Relaxed structures: Ge/Si0.375Ge0.625 on Si0.5Ge0.5(001)

Each layer is strained to the substrate's lattice, and an alloy is one quasirandom cell.

A superlattice of the two layers (Ge76Si20), relaxed in r2SCAN:
96
Lattice="7.8362 0 0 0 7.8362 0 0 0 33.9174" pbc="T T T"
Ge 3.924 3.944 0.688
Ge 7.829 3.919 0.704
Ge 3.918 7.809 0.698
Ge 7.835 7.834 0.714
Ge 1.962 0.001 2.138
Ge 1.962 3.916 2.129
Ge 5.872 3.928 2.139
Ge 5.873 7.825 2.141
Ge 1.962 1.96 3.572
Ge 5.873 1.959 3.567
Ge 1.959 5.875 3.571
Ge 5.877 5.876 3.583
Ge 3.919 1.96 5.01
Ge 7.835 1.96 5.005
Ge 0.002 5.876 5.011
Ge 3.916 5.876 5.012
Ge 0.001 0.001 6.444
Ge 3.917 0 6.446
Ge 0 3.916 6.446
Ge 3.918 3.917 6.447
Ge 1.959 0.001 7.882
Ge 5.877 0 7.882
Ge 1.959 3.917 7.882
Ge 5.877 3.918 7.882
Ge 1.959 1.959 9.318
Ge 5.877 1.96 9.318
Ge 1.959 5.877 9.317
Ge 5.877 5.877 9.318
Ge 0.001 1.96 10.754
Ge 3.917 1.96 10.754
Ge 0 5.877 10.754
Ge 3.918 5.877 10.755
Ge 0 0.001 12.189
Ge 3.918 0.001 12.19
Ge 0.002 3.918 12.192
Ge 3.917 3.917 12.193
Ge 1.958 0 13.624
Ge 5.878 0.003 13.624
Ge 1.958 3.919 13.634
Ge 5.878 3.916 13.625
Ge 1.956 1.953 15.065
Ge 5.881 1.959 15.066
Ge 1.958 5.884 15.069
Ge 5.879 5.878 15.053
Ge 0.002 1.955 16.512
Ge 3.917 1.954 16.501
Ge 3.929 5.883 16.498
Ge 7.827 5.883 16.5
Si 3.943 0 17.887
Si 0 3.926 17.87
Si 3.92 3.92 17.86
Si 7.814 7.83 17.896
Si 5.876 0.018 19.242
Ge 5.875 3.899 19.239
Ge 1.964 3.951 19.237
Ge 1.963 7.804 19.25
Si 5.877 1.935 20.613
Ge 1.959 1.966 20.643
Ge 5.852 5.903 20.647
Si 1.985 5.871 20.666
Ge 3.953 1.96 22.025
Ge 7.801 1.96 22.033
Ge 0.026 5.875 22.044
Si 3.896 5.874 22.035
Ge 3.944 3.94 23.448
Ge 3.912 7.813 23.429
Ge 0.005 0.004 23.47
Ge 7.81 3.914 23.488
Ge 1.973 0.028 24.894
Ge 1.972 3.891 24.893
Si 5.863 3.925 24.868
Ge 5.863 7.828 24.868
Si 1.99 1.957 26.299
Ge 5.846 1.986 26.269
Ge 5.848 5.848 26.276
Ge 1.985 5.88 26.307
Ge 0.023 1.96 27.676
Si 3.898 1.96 27.673
Si 3.93 5.877 27.696
Ge 7.822 5.877 27.701
Si 3.944 0.005 29.02
Si 3.914 3.914 29.008
Si 7.81 0.002 29.069
Si 0.003 3.917 29.058
Si 5.864 0.025 30.404
Ge 1.972 3.95 30.413
Ge 5.864 3.89 30.405
Ge 1.972 7.805 30.404
Si 5.869 1.933 31.786
Ge 1.965 1.957 31.807
Si 1.993 5.88 31.83
Ge 5.843 5.903 31.8
Ge 3.949 1.953 33.202
Ge 7.803 1.953 33.192
Ge 0.021 5.881 33.189
Si 3.899 5.882 33.201
